Relaxed structures from a DFT study of Al at the Σ3 (111)[1-10] symmetric tilt grain boundary in fcc Rh

They can include metastable forms and reference structures, such as a clean host or a free molecule. Learned potentials proposed many of the starting structures, and made any amorphous part.

A periodic cell (AlRh143), relaxed in r2SCAN with the first 12 atoms held:
144
Lattice="8.0623 4.6548 0 -8.0623 4.6548 0 0 0 26.3366" pbc="T T T"
Rh -0.672 1.163 0
Rh 2.016 1.164 0
Rh -4.703 3.491 0
Rh -2.016 3.491 0
Rh 0.672 3.491 0
Rh 3.359 3.491 0
Rh 6.047 3.491 0
Rh -3.359 5.818 0
Rh -0.672 5.818 0
Rh 2.016 5.818 0
Rh 4.703 5.818 0
Rh 0.672 8.146 0
Rh 0.67 0.386 2.2
Rh -3.361 2.714 2.2
Rh -0.674 2.714 2.2
Rh 2.014 2.714 2.2
Rh -4.707 5.04 2.202
Rh -2.017 5.042 2.201
Rh 0.672 5.041 2.202
Rh 3.357 5.041 2.2
Rh 6.045 5.043 2.202
Rh -3.36 7.368 2.201
Rh -0.674 7.368 2.201
Rh 2.014 7.369 2.2
Rh -2.02 1.939 4.393
Rh 0.668 1.937 4.388
Rh -6.053 4.263 4.393
Rh -3.364 4.265 4.386
Rh -0.675 4.264 4.386
Rh 2.014 4.263 4.394
Rh 4.7 4.265 4.386
Rh 7.386 4.265 4.386
Rh -4.707 6.591 4.386
Rh -2.019 6.591 4.392
Rh 0.668 6.591 4.386
Rh 3.356 6.591 4.388
Rh -0.675 1.155 6.586
Rh 2.014 1.164 6.587
Rh -4.703 3.489 6.587
Rh -2.021 3.481 6.575
Rh 0.662 3.489 6.587
Rh 3.349 3.49 6.575
Rh -3.362 5.817 6.586
Rh -0.679 5.817 6.586
Rh 2.007 5.819 6.586
Rh 4.697 5.81 6.587
Rh -2.02 8.14 6.586
Rh 0.673 8.146 6.574
Rh -3.362 2.71 8.784
Rh -0.68 2.71 8.784
Rh 2.01 2.714 8.784
Rh -7.393 5.038 8.784
Rh -4.706 5.04 8.785
Rh -2.021 5.044 8.785
Rh 0.664 5.04 8.785
Rh 3.352 5.037 8.784
Rh 6.042 5.036 8.785
Rh -3.36 7.364 8.785
Rh -0.681 7.364 8.784
Rh 2.01 7.369 8.784
Rh -2.023 1.935 10.971
Rh 0.665 1.935 10.97
Rh 4.705 4.247 10.969
Rh -6.054 4.262 10.97
Rh -3.357 4.277 10.969
Rh -0.688 4.277 10.969
Rh 2.009 4.262 10.971
Rh -4.692 6.59 10.969
Al -2.023 6.59 10.982
Rh 0.648 6.589 10.969
Rh 3.353 6.59 10.97
Rh -0.688 8.902 10.969
Rh -0.682 1.158 13.167
Rh -4.712 3.487 13.167
Rh -2.025 3.485 13.167
Rh 0.664 3.488 13.167
Rh 3.35 3.485 13.167
Rh -6.054 5.811 13.167
Rh -3.368 5.813 13.161
Rh -0.681 5.814 13.16
Rh 2.006 5.811 13.167
Rh 4.697 5.812 13.167
Rh -2.023 8.139 13.16
Rh 0.665 8.141 13.167
Rh -2.021 1.935 15.37
Rh 0.667 1.936 15.368
Rh 3.353 1.937 15.37
Rh -6.052 4.263 15.37
Rh -3.364 4.262 15.37
Rh -0.679 4.262 15.369
Rh 2.01 4.263 15.37
Rh 4.695 4.262 15.369
Rh -2.021 6.59 15.353
Rh 0.667 6.592 15.369
Rh 3.354 6.591 15.369
Rh -0.676 8.917 15.369
Rh 0.666 0.384 17.555
Rh -3.365 2.712 17.555
Rh -0.677 2.711 17.555
Rh 2.01 2.711 17.555
Rh -4.708 5.039 17.557
Rh -2.021 5.04 17.555
Rh 0.666 5.039 17.557
Rh 3.354 5.039 17.555
Rh 6.041 5.038 17.557
Rh -3.364 7.365 17.555
Rh -0.679 7.365 17.555
Rh 2.01 7.366 17.555
Rh -0.676 1.161 19.752
Rh 2.011 1.16 19.752
Rh -4.708 3.488 19.752
Rh -2.02 3.488 19.752
Rh 0.668 3.488 19.751
Rh 3.355 3.488 19.752
Rh 6.042 3.488 19.753
Rh -3.363 5.816 19.753
Rh -0.676 5.816 19.753
Rh 2.012 5.815 19.752
Rh 4.699 5.816 19.751
Rh 0.667 8.143 19.752
Rh -2.018 1.938 21.948
Rh 0.669 1.938 21.947
Rh 3.357 1.938 21.949
Rh -6.05 4.265 21.948
Rh -3.362 4.265 21.949
Rh -0.675 4.265 21.949
Rh 2.013 4.265 21.948
Rh 4.7 4.265 21.949
Rh 7.388 4.265 21.949
Rh -2.018 6.592 21.948
Rh 0.669 6.592 21.949
Rh 3.357 6.592 21.947
Rh 0.67 0.386 24.136
Rh -3.362 2.714 24.136
Rh -0.674 2.713 24.136
Rh 2.013 2.714 24.136
Rh 4.701 2.713 24.136
Rh -4.705 5.041 24.137
Rh -2.018 5.041 24.136
Rh 0.67 5.041 24.136
Rh 3.357 5.041 24.135
Rh 6.045 5.041 24.136
Rh -0.674 7.368 24.136
Rh 2.013 7.369 24.136

A periodic cell (AlRh143), relaxed in r2SCAN with the first 12 atoms held:
144
Lattice="8.0623 4.6548 0 -8.0623 4.6548 0 0 0 26.3366" pbc="T T T"
Rh -0.672 1.163 0
Rh 2.016 1.164 0
Rh -4.703 3.491 0
Rh -2.016 3.491 0
Rh 0.672 3.491 0
Rh 3.359 3.491 0
Rh 6.047 3.491 0
Rh -3.359 5.818 0
Rh -0.672 5.818 0
Rh 2.016 5.818 0
Rh 4.703 5.818 0
Rh 0.672 8.146 0
Rh 0.672 0.389 2.201
Rh -3.359 2.717 2.201
Rh -0.671 2.717 2.201
Rh 2.016 2.717 2.201
Rh 4.704 2.716 2.2
Rh -4.702 5.044 2.2
Rh -2.016 5.045 2.2
Rh 0.672 5.044 2.201
Rh 3.36 5.044 2.201
Rh 6.047 5.044 2.201
Rh -0.672 7.371 2.201
Rh 2.016 7.372 2.201
Rh -2.015 1.942 4.388
Rh 0.672 1.942 4.387
Rh 3.361 1.942 4.389
Rh -6.047 4.269 4.39
Rh -3.359 4.271 4.389
Rh -0.67 4.268 4.39
Rh 2.016 4.269 4.388
Rh 4.703 4.271 4.39
Rh 7.391 4.269 4.388
Rh -2.016 6.597 4.389
Rh 0.672 6.597 4.388
Rh 3.36 6.597 4.388
Rh -0.671 1.168 6.584
Rh 2.018 1.167 6.583
Rh -4.702 3.496 6.583
Rh -2.014 3.496 6.583
Rh 0.675 3.494 6.589
Rh 3.361 3.495 6.583
Rh 6.047 3.495 6.583
Rh -3.358 5.823 6.591
Rh -0.671 5.822 6.583
Rh 2.017 5.822 6.584
Rh 4.704 5.825 6.589
Rh 0.672 8.149 6.589
Rh 0.676 0.396 8.783
Rh -3.358 2.712 8.77
Rh -0.674 2.721 8.782
Rh 2.01 2.724 8.77
Rh 4.705 2.719 8.786
Rh -4.7 5.049 8.787
Rh -2.015 5.049 8.786
Rh 3.36 5.044 8.782
Rh 6.051 5.044 8.782
Rh 0.672 5.051 8.782
Rh -0.663 7.379 8.77
Rh 2.021 7.375 8.783
Rh -2.017 1.946 10.971
Rh 0.675 1.947 10.971
Rh -6.044 4.273 10.969
Rh -3.358 4.279 10.982
Rh -0.673 4.273 10.969
Rh 2.016 4.269 10.971
Rh 4.704 4.27 10.969
Rh 7.392 4.269 10.972
Rh -4.696 6.596 10.982
Rh -2.019 6.597 10.981
Rh 0.671 6.601 10.972
Rh 3.364 6.601 10.971
Rh -0.672 1.169 13.169
Rh -4.705 3.509 13.169
Rh -2.012 3.509 13.168
Rh 0.673 3.495 13.168
Rh 3.372 3.492 13.168
Rh 6.034 3.492 13.168
Rh -6.037 5.815 13.169
Al -3.359 5.823 13.169
Rh -0.681 5.814 13.168
Rh 2.016 5.823 13.169
Rh 4.703 5.825 13.168
Rh 0.67 8.15 13.169
Rh -2.016 1.946 15.366
Rh 0.676 1.948 15.366
Rh -6.043 4.274 15.368
Rh -3.357 4.279 15.355
Rh -0.672 4.274 15.368
Rh 2.017 4.27 15.366
Rh 4.705 4.27 15.368
Rh 7.393 4.269 15.366
Rh -4.696 6.597 15.355
Rh -2.019 6.596 15.355
Rh 0.671 6.602 15.366
Rh 3.365 6.601 15.366
Rh 0.676 0.396 17.554
Rh -3.358 2.712 17.567
Rh -0.674 2.72 17.554
Rh 2.01 2.724 17.567
Rh 4.705 2.719 17.551
Rh -4.7 5.048 17.551
Rh -2.015 5.049 17.551
Rh 3.359 5.044 17.554
Rh 6.051 5.044 17.555
Rh 0.671 5.051 17.555
Rh -0.664 7.379 17.567
Rh 2.021 7.375 17.554
Rh 0.675 3.494 19.748
Rh -3.358 5.823 19.746
Rh 4.704 5.825 19.748
Rh 0.671 8.149 19.748
Rh -0.671 1.168 19.753
Rh 2.018 1.168 19.754
Rh -4.702 3.497 19.754
Rh -2.014 3.497 19.754
Rh 3.362 3.495 19.754
Rh 6.047 3.495 19.754
Rh -0.671 5.822 19.754
Rh 2.017 5.823 19.753
Rh -2.014 1.943 21.949
Rh 0.673 1.943 21.949
Rh 3.361 1.942 21.948
Rh -6.047 4.27 21.946
Rh -3.358 4.271 21.948
Rh -0.669 4.269 21.946
Rh 2.017 4.27 21.949
Rh 4.704 4.272 21.946
Rh 7.392 4.27 21.949
Rh -2.015 6.597 21.948
Rh 0.673 6.598 21.949
Rh 3.361 6.598 21.949
Rh 0.672 0.389 24.135
Rh -3.359 2.717 24.135
Rh -0.672 2.717 24.136
Rh 2.016 2.717 24.135
Rh 4.703 2.716 24.137
Rh -4.702 5.044 24.137
Rh -2.016 5.044 24.137
Rh 0.672 5.044 24.135
Rh 3.359 5.044 24.135
Rh 6.046 5.044 24.135
Rh -0.672 7.371 24.136
Rh 2.015 7.371 24.135

A periodic cell (Rh144), relaxed in r2SCAN with the first 12 atoms held:
144
Lattice="8.0623 4.6548 0 -8.0623 4.6548 0 0 0 26.3366" pbc="T T T"
Rh -0.672 1.163 0
Rh 2.016 1.164 0
Rh -4.703 3.491 0
Rh -2.016 3.491 0
Rh 0.672 3.491 0
Rh 3.359 3.491 0
Rh 6.047 3.491 0
Rh -3.359 5.818 0
Rh -0.672 5.818 0
Rh 2.016 5.818 0
Rh 4.703 5.818 0
Rh 0.672 8.146 0
Rh 0.671 0.387 2.2
Rh -3.361 2.714 2.2
Rh -0.673 2.714 2.2
Rh 2.014 2.715 2.2
Rh 4.702 2.714 2.2
Rh -4.704 5.042 2.2
Rh -2.017 5.042 2.2
Rh 0.671 5.042 2.2
Rh 3.358 5.042 2.2
Rh 6.045 5.042 2.2
Rh -0.673 7.369 2.2
Rh 2.014 7.369 2.2
Rh -2.018 1.938 4.388
Rh 0.669 1.938 4.388
Rh 3.357 1.938 4.388
Rh -6.049 4.266 4.388
Rh -3.362 4.265 4.388
Rh -0.674 4.265 4.388
Rh 2.013 4.266 4.388
Rh 4.701 4.265 4.388
Rh 7.388 4.266 4.388
Rh -2.018 6.593 4.388
Rh 0.67 6.593 4.388
Rh 3.357 6.593 4.388
Rh -0.674 1.162 6.585
Rh 2.013 1.162 6.585
Rh -4.705 3.49 6.585
Rh -2.018 3.49 6.585
Rh 0.669 3.49 6.585
Rh 3.357 3.49 6.585
Rh 6.044 3.49 6.584
Rh -3.362 5.817 6.584
Rh -0.674 5.817 6.584
Rh 2.013 5.817 6.585
Rh 4.7 5.817 6.585
Rh 0.669 8.145 6.585
Rh 0.67 0.387 8.781
Rh -3.362 2.714 8.781
Rh -0.675 2.714 8.781
Rh 2.013 2.714 8.781
Rh 4.7 2.714 8.781
Rh -4.706 5.041 8.781
Rh -2.018 5.041 8.781
Rh 0.669 5.041 8.781
Rh 3.356 5.041 8.781
Rh 6.044 5.041 8.781
Rh -0.674 7.369 8.781
Rh 2.013 7.369 8.781
Rh -2.02 1.937 10.969
Rh 0.668 1.937 10.969
Rh 3.355 1.937 10.969
Rh -6.051 4.265 10.969
Rh -3.363 4.265 10.969
Rh -0.676 4.265 10.969
Rh 2.012 4.265 10.969
Rh 4.699 4.265 10.969
Rh 7.386 4.265 10.969
Rh -2.019 6.592 10.969
Rh 0.668 6.592 10.969
Rh 3.355 6.592 10.969
Rh -0.678 1.161 13.169
Rh 2.01 1.16 13.169
Rh -4.709 3.488 13.169
Rh -2.021 3.488 13.169
Rh 0.667 3.488 13.169
Rh 3.354 3.488 13.169
Rh 6.041 3.488 13.169
Rh -3.365 5.815 13.169
Rh -0.677 5.815 13.169
Rh 2.01 5.815 13.169
Rh 4.697 5.816 13.169
Rh 0.666 8.143 13.169
Rh -2.019 1.938 15.369
Rh 0.668 1.938 15.369
Rh 3.356 1.938 15.369
Rh -6.05 4.265 15.369
Rh -3.363 4.265 15.369
Rh -0.675 4.265 15.369
Rh 2.012 4.265 15.369
Rh 4.7 4.265 15.369
Rh 7.387 4.265 15.369
Rh -2.019 6.592 15.369
Rh 0.668 6.592 15.369
Rh 3.356 6.592 15.369
Rh 0.668 0.386 17.557
Rh -3.363 2.713 17.557
Rh -0.675 2.713 17.557
Rh 2.012 2.713 17.557
Rh 4.699 2.713 17.557
Rh -4.707 5.041 17.557
Rh -2.019 5.041 17.557
Rh 0.668 5.041 17.557
Rh 3.356 5.041 17.557
Rh 6.043 5.041 17.557
Rh -0.675 7.368 17.557
Rh 2.012 7.368 17.557
Rh -0.674 1.162 19.753
Rh 2.013 1.162 19.753
Rh -4.706 3.49 19.753
Rh -2.018 3.49 19.753
Rh 0.669 3.49 19.753
Rh 3.357 3.49 19.753
Rh 6.044 3.49 19.753
Rh -3.362 5.817 19.753
Rh -0.674 5.817 19.753
Rh 2.013 5.817 19.753
Rh 4.701 5.817 19.753
Rh 0.669 8.145 19.753
Rh -2.017 1.939 21.949
Rh 0.67 1.939 21.949
Rh 3.358 1.939 21.949
Rh -6.048 4.266 21.949
Rh -3.361 4.266 21.949
Rh -0.673 4.266 21.949
Rh 2.014 4.266 21.949
Rh 4.702 4.266 21.949
Rh 7.389 4.266 21.949
Rh -2.017 6.593 21.949
Rh 0.67 6.593 21.949
Rh 3.358 6.593 21.949
Rh 0.67 0.387 24.137
Rh -3.361 2.714 24.136
Rh -0.674 2.714 24.136
Rh 2.014 2.714 24.136
Rh 4.701 2.714 24.136
Rh -4.705 5.042 24.136
Rh -2.017 5.042 24.136
Rh 0.67 5.042 24.136
Rh 3.357 5.042 24.136
Rh 6.045 5.042 24.136
Rh -0.674 7.369 24.136
Rh 2.014 7.369 24.136

A slab (Rh144, net moment 6.1 μB), relaxed in r2SCAN with the first 12 atoms held:
144
Lattice="8.0623 4.6548 0 -8.0623 4.6548 0 0 0 37.06" pbc="T T F"
Rh -0.671 1.163 19.633
Rh 2.016 1.163 19.633
Rh -4.702 3.491 19.633
Rh -2.015 3.491 19.633
Rh 0.672 3.491 19.633
Rh 3.36 3.491 19.633
Rh 6.047 3.491 19.633
Rh -3.359 5.818 19.633
Rh -0.671 5.818 19.633
Rh 2.016 5.818 19.633
Rh 4.704 5.818 19.633
Rh 0.673 8.146 19.633
Rh -0.678 1.16 6.506
Rh -4.709 3.486 6.506
Rh -2.021 3.487 6.506
Rh 0.666 3.488 6.506
Rh 3.354 3.486 6.506
Rh -6.051 5.815 6.506
Rh -3.365 5.814 6.506
Rh -0.678 5.814 6.507
Rh 2.01 5.814 6.506
Rh 4.697 5.814 6.506
Rh -2.02 8.142 6.506
Rh 0.666 8.142 6.506
Rh -2.018 1.937 8.66
Rh 0.669 1.937 8.66
Rh -6.049 4.264 8.66
Rh -3.362 4.264 8.66
Rh -0.675 4.264 8.659
Rh 2.013 4.264 8.66
Rh 4.701 4.264 8.66
Rh -4.706 6.591 8.66
Rh -2.018 6.592 8.66
Rh 0.669 6.592 8.661
Rh 3.356 6.591 8.66
Rh -0.674 8.919 8.659
Rh -3.362 2.712 10.839
Rh -0.674 2.713 10.839
Rh 2.013 2.712 10.839
Rh -7.394 5.039 10.838
Rh -4.706 5.04 10.839
Rh -2.018 5.04 10.839
Rh 0.668 5.04 10.839
Rh 3.357 5.04 10.839
Rh 6.044 5.04 10.839
Rh -3.362 7.366 10.839
Rh -0.675 7.367 10.839
Rh 2.012 7.367 10.839
Rh -0.675 1.161 13.044
Rh -4.706 3.489 13.045
Rh -2.018 3.488 13.045
Rh 0.669 3.489 13.045
Rh 3.356 3.489 13.044
Rh 6.043 3.488 13.044
Rh -6.05 5.816 13.044
Rh -3.362 5.816 13.044
Rh -0.675 5.816 13.045
Rh 2.013 5.816 13.044
Rh 4.7 5.816 13.044
Rh 0.669 8.143 13.044
Rh -2.017 1.938 15.242
Rh 0.67 1.938 15.242
Rh -6.049 4.265 15.242
Rh -3.361 4.265 15.242
Rh -0.673 4.265 15.242
Rh 2.014 4.265 15.242
Rh 4.701 4.265 15.242
Rh 7.389 4.265 15.242
Rh -4.705 6.592 15.242
Rh -2.018 6.592 15.242
Rh 0.67 6.592 15.242
Rh 3.358 6.593 15.242
Rh -3.36 2.714 17.431
Rh -0.673 2.714 17.431
Rh 2.015 2.714 17.431
Rh 4.702 2.714 17.431
Rh -7.391 5.041 17.431
Rh -4.704 5.042 17.431
Rh -2.016 5.042 17.431
Rh 0.671 5.041 17.431
Rh 3.359 5.042 17.431
Rh 6.046 5.042 17.431
Rh -0.673 7.368 17.431
Rh 2.015 7.369 17.431
Rh 0.672 0.387 21.835
Rh -3.359 2.715 21.835
Rh -0.672 2.715 21.835
Rh 2.016 2.715 21.835
Rh 4.703 2.715 21.835
Rh -4.703 5.043 21.835
Rh -2.015 5.042 21.835
Rh 0.672 5.042 21.835
Rh 3.36 5.042 21.835
Rh 6.047 5.042 21.835
Rh -0.672 7.37 21.835
Rh 2.016 7.37 21.835
Rh -2.016 1.938 24.023
Rh 0.671 1.939 24.023
Rh 3.358 1.939 24.023
Rh -6.047 4.266 24.024
Rh -3.36 4.267 24.024
Rh -0.673 4.267 24.023
Rh 2.015 4.266 24.024
Rh 4.702 4.267 24.024
Rh 7.39 4.266 24.024
Rh -2.016 6.594 24.024
Rh 0.671 6.594 24.023
Rh 3.359 6.594 24.023
Rh -0.674 1.162 26.23
Rh 2.014 1.162 26.23
Rh -4.705 3.489 26.23
Rh -2.018 3.49 26.23
Rh 0.669 3.49 26.23
Rh 3.357 3.489 26.23
Rh 6.045 3.489 26.23
Rh -3.361 5.817 26.23
Rh -0.674 5.817 26.23
Rh 2.014 5.817 26.23
Rh 4.701 5.817 26.23
Rh 0.67 8.144 26.23
Rh 0.67 0.387 28.409
Rh -3.36 2.714 28.409
Rh -0.673 2.714 28.408
Rh 2.014 2.714 28.409
Rh 4.702 2.714 28.408
Rh -4.704 5.041 28.408
Rh -2.017 5.042 28.409
Rh 0.671 5.042 28.409
Rh 3.358 5.041 28.409
Rh 6.046 5.042 28.408
Rh -0.673 7.369 28.409
Rh 2.014 7.369 28.408
Rh -2.02 1.937 30.562
Rh 0.668 1.937 30.562
Rh 3.356 1.937 30.562
Rh -6.051 4.265 30.562
Rh -3.363 4.265 30.562
Rh -0.675 4.265 30.562
Rh 2.011 4.265 30.562
Rh 4.699 4.265 30.562
Rh 7.387 4.265 30.562
Rh -2.02 6.592 30.563
Rh 0.669 6.592 30.562
Rh 3.357 6.592 30.562

A slab (AlRh143, net moment 6.1 μB), relaxed in r2SCAN with the first 12 atoms held:
144
Lattice="8.0623 4.6548 0 -8.0623 4.6548 0 0 0 37.06" pbc="T T F"
Rh -0.671 1.163 19.633
Rh -4.702 3.491 19.633
Rh -2.015 3.491 19.633
Rh 0.672 3.491 19.633
Rh 3.36 3.491 19.633
Rh 6.047 3.491 19.633
Rh -6.046 5.818 19.633
Rh -3.359 5.818 19.633
Rh -0.671 5.818 19.633
Rh 2.016 5.818 19.633
Rh 4.704 5.818 19.633
Rh 0.672 8.146 19.633
Rh -0.678 1.16 6.509
Rh 2.01 1.16 6.509
Rh -4.709 3.487 6.509
Rh -2.021 3.487 6.509
Rh 0.666 3.487 6.509
Rh 3.353 3.487 6.509
Rh 6.041 3.487 6.509
Rh -3.365 5.814 6.509
Rh -0.678 5.814 6.509
Rh 2.01 5.814 6.509
Rh 4.697 5.814 6.509
Rh 0.666 8.142 6.509
Rh -2.019 1.937 8.662
Rh 0.669 1.937 8.662
Rh 3.356 1.937 8.662
Rh -6.05 4.264 8.662
Rh -3.362 4.264 8.662
Rh -0.675 4.264 8.662
Rh 2.013 4.264 8.662
Rh 4.7 4.264 8.662
Rh 7.387 4.265 8.662
Rh -2.019 6.592 8.662
Rh 0.669 6.592 8.662
Rh 3.356 6.592 8.662
Rh 0.668 0.385 10.841
Rh -3.363 2.712 10.841
Rh -0.675 2.713 10.841
Rh 2.012 2.713 10.841
Rh 4.699 2.712 10.84
Rh -4.707 5.04 10.84
Rh -2.019 5.04 10.84
Rh 0.668 5.04 10.84
Rh 3.356 5.04 10.841
Rh 6.043 5.04 10.84
Rh -0.676 7.367 10.84
Rh 2.012 7.367 10.841
Rh -0.675 1.161 13.046
Rh 2.012 1.161 13.046
Rh -4.706 3.489 13.046
Rh -2.019 3.489 13.046
Rh 0.669 3.489 13.046
Rh 3.356 3.489 13.046
Rh 6.043 3.488 13.046
Rh -3.363 5.816 13.046
Rh -0.675 5.816 13.046
Rh 2.012 5.816 13.046
Rh 4.7 5.816 13.046
Rh 0.668 8.143 13.046
Rh -2.018 1.937 15.243
Rh 0.67 1.938 15.243
Rh 3.357 1.938 15.243
Rh -6.049 4.265 15.243
Rh -3.361 4.265 15.243
Rh -0.674 4.265 15.243
Rh 2.013 4.265 15.243
Rh 4.701 4.265 15.242
Rh 7.388 4.265 15.243
Rh -2.018 6.592 15.242
Rh 0.67 6.593 15.243
Rh 3.357 6.593 15.243
Rh 0.671 0.387 17.431
Rh -3.36 2.715 17.432
Rh -0.673 2.714 17.431
Rh 2.015 2.714 17.432
Rh -4.704 5.042 17.431
Rh -2.016 5.042 17.431
Rh 0.671 5.042 17.431
Rh 3.359 5.042 17.432
Rh 6.046 5.042 17.431
Rh -3.36 7.369 17.431
Rh -0.673 7.369 17.431
Rh 2.015 7.369 17.432
Rh 0.673 0.387 21.834
Rh -3.359 2.715 21.833
Rh -0.671 2.715 21.833
Rh 2.016 2.715 21.833
Rh -4.704 5.041 21.838
Rh -2.015 5.044 21.837
Rh 0.675 5.041 21.838
Rh 3.36 5.042 21.833
Rh 6.047 5.045 21.838
Rh -3.357 7.369 21.837
Rh -0.673 7.369 21.836
Rh 2.016 7.37 21.833
Rh -2.016 1.941 24.027
Rh 0.672 1.939 24.02
Rh -6.049 4.265 24.027
Rh -3.361 4.267 24.022
Rh -0.671 4.267 24.022
Rh 2.018 4.265 24.027
Rh 4.705 4.267 24.022
Rh 7.389 4.267 24.022
Rh -4.703 6.592 24.022
Rh -2.016 6.594 24.031
Rh 0.672 6.592 24.022
Rh 3.359 6.594 24.021
Rh -0.67 1.157 26.23
Rh 2.017 1.168 26.231
Rh -4.698 3.489 26.231
Rh -2.017 3.477 26.21
Rh 0.664 3.489 26.231
Rh 3.347 3.496 26.21
Rh 6.046 3.491 26.235
Rh -3.361 5.817 26.235
Rh -0.672 5.817 26.235
Rh 2.011 5.823 26.23
Rh 4.698 5.811 26.231
Rh 0.681 8.15 26.209
Rh -3.355 2.716 28.408
Rh -0.677 2.715 28.407
Rh 2.018 2.717 28.408
Rh -7.391 5.036 28.407
Rh -4.706 5.04 28.415
Rh 0.673 5.041 28.415
Rh 3.357 5.037 28.407
Rh 6.046 5.044 28.415
Rh -2.017 5.052 28.414
Rh -3.351 7.363 28.414
Rh -0.682 7.364 28.413
Rh 2.011 7.372 28.407
Rh -2.019 1.944 30.562
Rh 0.669 1.937 30.57
Rh -6.057 4.26 30.561
Rh -3.363 4.279 30.569
Rh -0.674 4.278 30.567
Rh 2.018 4.261 30.562
Rh 4.712 4.258 30.567
Rh 7.374 4.257 30.568
Rh -4.694 6.584 30.569
Al -2.019 6.592 30.587
Rh 0.656 6.584 30.568
Rh 3.356 6.593 30.57

A slab (AlRh143, net moment 2.6 μB), relaxed in r2SCAN with the first 12 atoms held:
144
Lattice="8.0623 4.6548 0 -8.0623 4.6548 0 0 0 37.06" pbc="T T F"
Rh -0.671 1.163 19.633
Rh -4.702 3.491 19.633
Rh -2.015 3.491 19.633
Rh 0.672 3.491 19.633
Rh 3.36 3.491 19.633
Rh 6.047 3.491 19.633
Rh -6.046 5.818 19.633
Rh -3.359 5.818 19.633
Rh -0.671 5.818 19.633
Rh 2.016 5.818 19.633
Rh 4.704 5.818 19.633
Rh 0.672 8.146 19.633
Rh -0.677 1.158 6.518
Rh -4.71 3.487 6.521
Rh -2.007 3.495 6.524
Rh 0.652 3.497 6.524
Rh 3.355 3.488 6.522
Rh 6.041 3.49 6.521
Rh -6.05 5.813 6.521
Rh -3.366 5.815 6.518
Rh -0.677 5.797 6.524
Rh 2.011 5.815 6.517
Rh 4.697 5.814 6.521
Rh 0.667 8.143 6.522
Al -0.675 4.264 8.635
Rh 3.355 1.938 8.667
Rh -2.008 1.955 8.662
Rh 0.658 1.955 8.662
Rh -6.05 4.265 8.667
Rh -3.341 4.265 8.662
Rh 1.992 4.264 8.663
Rh 4.7 4.264 8.667
Rh -2.009 6.574 8.662
Rh 0.658 6.574 8.663
Rh 3.357 6.593 8.667
Rh -0.675 8.917 8.667
Rh -3.359 2.715 10.838
Rh -0.675 2.718 10.837
Rh 2.008 2.715 10.839
Rh 4.698 2.713 10.838
Rh -7.394 5.039 10.838
Rh -4.707 5.042 10.837
Rh -2.014 5.038 10.837
Rh 0.664 5.038 10.839
Rh 3.357 5.042 10.837
Rh 6.045 5.039 10.837
Rh -0.675 7.363 10.839
Rh 2.014 7.367 10.837
Rh 2.008 1.163 13.045
Rh -4.703 3.492 13.045
Rh -2.016 3.49 13.044
Rh 0.666 3.49 13.044
Rh 3.353 3.492 13.045
Rh -0.675 5.813 13.044
Rh 4.704 5.817 13.045
Rh -2.02 8.139 13.045
Rh 0.67 8.139 13.046
Rh -0.675 1.155 13.055
Rh -3.368 5.819 13.055
Rh 2.017 5.819 13.055
Rh -2.018 1.938 15.247
Rh 0.671 1.938 15.247
Rh -6.049 4.265 15.243
Rh -3.361 4.264 15.247
Rh -0.674 4.265 15.239
Rh 2.014 4.264 15.247
Rh 4.701 4.265 15.243
Rh 7.388 4.269 15.237
Rh -4.702 6.591 15.237
Rh -2.016 6.593 15.247
Rh 0.669 6.593 15.247
Rh 3.354 6.591 15.237
Rh -3.362 2.713 17.43
Rh -0.673 2.715 17.431
Rh 2.017 2.713 17.43
Rh 4.702 2.714 17.432
Rh -7.391 5.041 17.432
Rh -4.704 5.042 17.432
Rh -2.016 5.042 17.431
Rh 0.671 5.041 17.432
Rh 3.359 5.042 17.432
Rh 6.046 5.041 17.432
Rh -0.673 7.371 17.43
Rh 2.016 7.369 17.432
Rh 0.672 0.388 21.835
Rh -3.359 2.715 21.835
Rh -0.672 2.715 21.835
Rh 2.016 2.715 21.835
Rh 4.703 2.715 21.835
Rh -4.703 5.042 21.835
Rh -2.015 5.042 21.835
Rh 0.672 5.042 21.835
Rh 3.359 5.042 21.835
Rh 6.047 5.042 21.835
Rh -0.672 7.37 21.835
Rh 2.016 7.37 21.835
Rh -2.016 1.938 24.023
Rh 0.671 1.939 24.023
Rh 3.359 1.939 24.023
Rh -6.047 4.266 24.023
Rh -3.36 4.266 24.023
Rh -0.672 4.266 24.024
Rh 2.015 4.266 24.023
Rh 4.702 4.266 24.023
Rh -2.016 6.593 24.023
Rh 0.671 6.593 24.023
Rh 3.359 6.593 24.023
Rh -0.672 8.92 24.023
Rh -0.674 1.162 26.229
Rh 2.014 1.162 26.23
Rh -4.705 3.489 26.23
Rh -2.018 3.489 26.23
Rh 0.67 3.489 26.23
Rh 3.357 3.489 26.23
Rh 6.045 3.489 26.23
Rh -3.361 5.817 26.23
Rh -0.674 5.817 26.23
Rh 2.014 5.817 26.229
Rh 4.701 5.817 26.23
Rh 0.67 8.144 26.23
Rh 0.671 0.387 28.408
Rh -3.36 2.714 28.408
Rh -0.673 2.714 28.408
Rh 2.015 2.714 28.408
Rh 4.702 2.714 28.408
Rh -4.704 5.041 28.408
Rh -2.017 5.041 28.408
Rh 0.671 5.041 28.408
Rh 3.358 5.041 28.408
Rh 6.046 5.041 28.408
Rh -0.673 7.369 28.408
Rh 2.015 7.369 28.408
Rh -2.019 1.937 30.561
Rh 0.668 1.937 30.561
Rh 3.356 1.937 30.561
Rh -6.05 4.264 30.561
Rh -3.363 4.264 30.561
Rh -0.675 4.264 30.561
Rh 2.012 4.264 30.561
Rh 4.7 4.264 30.561
Rh 7.387 4.264 30.561
Rh -2.019 6.591 30.561
Rh 0.669 6.592 30.561
Rh 3.356 6.591 30.561
